Relaxed surfaces of Y6In2N (Fm-3m)

Miller indices refer to the conventional cell with roughly a = 9.7 Å. A slab's termination, or an adsorbate's site, needn't be the most stable one. Unless it was free, the lattice is the bulk crystal's, which may come from another functional.

A (100) slab (6 In, 3 N and 18 Y atoms, net moment 5.5 μB), relaxed in r2SCAN with the first 9 atoms held:
27
Lattice="6.8728 0 0 0 6.8728 0 0 0 27.5083" pbc="T T F"
Y 1.76 1.76 12.51
Y 5.113 1.76 12.51
N 3.436 3.436 12.51
Y 1.76 5.113 12.51
Y 5.113 5.113 12.51
In 3.436 0 14.94
In 0 3.436 14.94
Y 3.436 3.436 14.881
Y 0 0 14.998
Y 2.078 1.183 7.482
Y 5.69 2.078 7.482
Y 1.183 4.794 7.482
Y 4.794 5.69 7.482
N 0 0 7.732
Y 0 0 9.997
Y 3.436 3.436 10.051
In 3.436 0 10.17
In 0 3.436 10.17
N 0 0 17.426
Y 1.685 1.687 17.429
Y 5.186 1.685 17.429
Y 1.687 5.188 17.429
Y 5.188 5.186 17.429
In 3.436 0 19.576
In 0 3.436 19.576
Y 0 0 19.795
Y 3.436 3.436 19.997

A (111) slab (4 In, 2 N and 12 Y atoms, net moment 6.5 μB), relaxed in r2SCAN:
18
Lattice="6.8728 0 0 -3.4364 5.952 0 0 0 23.7174" pbc="T T F"
Y 0 1.932 7.647
Y -1.763 4.986 7.647
Y 1.763 4.986 7.647
In 3.436 1.984 7.76
N 0 0 9.021
Y 1.682 0.971 10.418
Y 5.191 0.971 10.418
In 0 3.968 10.413
Y 3.436 4.01 10.418
In 0 0 13.304
Y -1.682 2.997 13.3
Y 1.682 2.997 13.3
Y 0 5.91 13.3
N 0 3.968 14.697
In 3.436 1.984 15.957
Y 0 2.036 16.071
Y -1.673 4.934 16.071
Y 1.673 4.934 16.071

A (110) slab (6 In, 3 N and 18 Y atoms, net moment 1.3 μB), relaxed in r2SCAN:
27
Lattice="6.8728 0 0 0 9.7196 0 0 0 25.5261" pbc="T T F"
Y 1.697 0 7.693
Y 5.176 0 7.693
Y 0 2.453 9.207
Y 0 7.267 9.207
N 0 0 9.372
In 3.436 2.288 9.408
In 3.436 7.432 9.408
Y 1.65 0 11.019
Y 5.223 0 11.019
Y 1.767 4.86 11.031
Y 5.106 4.86 11.031
In 0 2.468 12.763
Y 3.436 2.498 12.763
N 3.436 4.86 12.763
Y 3.436 7.222 12.763
In 0 7.251 12.763
Y 1.65 0 14.507
Y 5.223 0 14.507
Y 1.767 4.86 14.495
Y 5.106 4.86 14.495
In 3.436 2.288 16.118
In 3.436 7.432 16.118
N 0 0 16.154
Y 0 2.453 16.319
Y 0 7.267 16.319
Y 1.697 0 17.833
Y 5.176 0 17.833

A (311) slab (8 In, 4 N and 24 Y atoms, net moment 9.8 μB), relaxed in r2SCAN:
36
Lattice="6.8728 0 0 -3.4364 11.3973 0 0 0 25.6633" pbc="T T F"
Y 0 3.569 7.66
Y -1.622 8.802 7.75
Y 1.622 8.802 7.75
In 3.436 3.065 7.979
N 0 10.246 8.562
Y 1.75 0.519 8.957
Y 5.123 0.519 8.957
Y 3.436 6.039 9.074
In 0 6.322 9.292
In 3.436 9.328 10.59
Y 1.741 3.618 10.667
Y 5.132 3.618 10.667
Y 0 9.466 10.689
N 3.436 5.211 11.351
Y -1.781 6.732 11.99
Y 1.781 6.732 11.99
Y 0 0.936 12.093
In 3.436 1.035 12.109
In 0 4.146 13.555
Y 3.436 4.245 13.571
Y -1.781 9.845 13.673
Y 1.781 9.845 13.673
N 3.436 11.367 14.312
Y 1.696 1.562 14.997
Y 5.177 1.562 14.997
Y 0 7.112 14.974
In 3.436 7.25 15.074
In 0 10.256 16.372
Y 3.436 10.539 16.589
Y 1.686 4.662 16.706
Y 5.187 4.662 16.706
N 0 6.332 17.101
In 0 2.116 17.684
Y -1.622 7.776 17.914
Y 1.622 7.776 17.914
Y 3.436 1.611 18.004
